Relaxed structures: Mo(110) on La2SiO5(100) (X1 oxyorthosilicate structure)

The metal film is strained to fit the substrate, and the learned potential PET-MAD placed it. DFT then relaxed the substrate's upper half and the film's two nearest planes, with the rest of the film rigid.

The substrate's slab alone (16 La, 40 O and 8 Si atoms), relaxed in r2SCAN+rVV10:
64
Lattice="-7.4629 0 0 0 -14.0626 0 0 0 26.9104" pbc="T T F"
O -7.01 -11.98 5.517
O -2.059 -10.687 5.5
O -4.18 -8.465 5.518
O -1.668 -7.17 5.501
O -7.01 -4.949 5.517
O -2.059 -3.655 5.5
O -4.18 -1.433 5.518
O -1.668 -0.139 5.501
La -4.406 -10.791 5.561
La -6.784 -7.275 5.561
La -4.406 -3.76 5.561
La -6.784 -0.244 5.561
Si -0.591 -10.869 6.141
Si -3.137 -7.353 6.142
Si -0.591 -3.838 6.141
Si -3.137 -0.322 6.142
O -4.153 -13.062 6.192
O -7.038 -9.546 6.192
O -4.153 -6.03 6.192
O -7.038 -2.514 6.192
O -0.87 -11.12 7.774
O -4.633 -10.756 7.822
O -2.858 -7.604 7.774
O -6.56 -7.241 7.823
O -0.87 -4.089 7.774
O -4.633 -3.725 7.822
O -2.858 -0.572 7.774
O -6.56 -0.209 7.823
La -4.654 -13.073 8.697
La -6.54 -9.557 8.697
La -4.654 -6.041 8.697
La -6.54 -2.526 8.697
La -0.937 -13.291 8.993
La -2.793 -9.776 8.993
La -0.937 -6.26 8.993
La -2.793 -2.745 8.993
O -2.84 -12.123 9.839
O -0.891 -8.607 9.84
O -2.84 -5.092 9.839
O -0.891 -1.576 9.84
O -6.592 -11.777 9.889
O -4.602 -8.261 9.888
O -6.592 -4.746 9.889
O -4.602 -1.23 9.888
O -0.429 -13.324 11.488
Si -6.869 -12.005 11.528
O -3.303 -9.808 11.487
Si -4.325 -8.49 11.527
O -0.429 -6.292 11.488
Si -6.869 -4.974 11.528
O -3.303 -2.777 11.487
Si -4.325 -1.458 11.527
La -3.066 -12.085 12.107
O -0.446 -10.883 12.135
La -0.665 -8.569 12.107
O -3.286 -7.368 12.134
La -3.066 -5.053 12.107
O -0.446 -3.852 12.135
La -0.665 -1.538 12.107
O -3.286 -0.337 12.134
O -5.407 -12.179 12.179
O -5.788 -8.664 12.178
O -5.407 -5.148 12.179
O -5.788 -1.633 12.178

The strained film alone (60 Mo atoms), relaxed in r2SCAN+rVV10:
60
Lattice="-7.4629 0 0 0 -14.0626 0 0 0 26.9104" pbc="T T F"
Mo -0.86 -13.83 14.514
Mo -5.835 -12.893 14.514
Mo -3.348 -11.955 14.514
Mo -0.86 -11.018 14.514
Mo -5.835 -10.08 14.514
Mo -3.348 -9.143 14.514
Mo -0.86 -8.205 14.514
Mo -5.835 -7.267 14.514
Mo -3.348 -6.33 14.514
Mo -0.86 -5.392 14.514
Mo -5.835 -4.455 14.514
Mo -3.348 -3.517 14.514
Mo -0.86 -2.58 14.514
Mo -5.835 -1.642 14.514
Mo -3.348 -0.705 14.514
Mo -4.592 -13.832 16.636
Mo -2.104 -12.894 16.636
Mo -7.079 -11.957 16.636
Mo -4.592 -11.019 16.636
Mo -2.104 -10.082 16.636
Mo -7.079 -9.144 16.636
Mo -4.592 -8.207 16.636
Mo -2.104 -7.269 16.636
Mo -7.079 -6.332 16.636
Mo -4.592 -5.394 16.636
Mo -2.104 -4.457 16.636
Mo -7.079 -3.519 16.636
Mo -4.592 -2.582 16.636
Mo -2.104 -1.644 16.636
Mo -7.079 -0.707 16.636
Mo -0.861 -13.833 18.882
Mo -5.836 -12.896 18.882
Mo -3.349 -11.958 18.882
Mo -0.861 -11.021 18.882
Mo -5.836 -10.083 18.882
Mo -3.349 -9.146 18.882
Mo -0.861 -8.208 18.882
Mo -5.836 -7.271 18.882
Mo -3.349 -6.333 18.882
Mo -0.861 -5.396 18.882
Mo -5.836 -4.458 18.882
Mo -3.349 -3.521 18.882
Mo -0.861 -2.583 18.882
Mo -5.836 -1.646 18.882
Mo -3.349 -0.708 18.882
Mo -4.593 -13.833 21.105
Mo -2.105 -12.896 21.105
Mo -7.08 -11.958 21.105
Mo -4.593 -11.021 21.105
Mo -2.105 -10.083 21.105
Mo -7.08 -9.146 21.105
Mo -4.593 -8.208 21.105
Mo -2.105 -7.271 21.105
Mo -7.08 -6.333 21.105
Mo -4.593 -5.396 21.105
Mo -2.105 -4.458 21.105
Mo -7.08 -3.52 21.105
Mo -4.593 -2.583 21.105
Mo -2.105 -1.645 21.105
Mo -7.08 -0.708 21.105
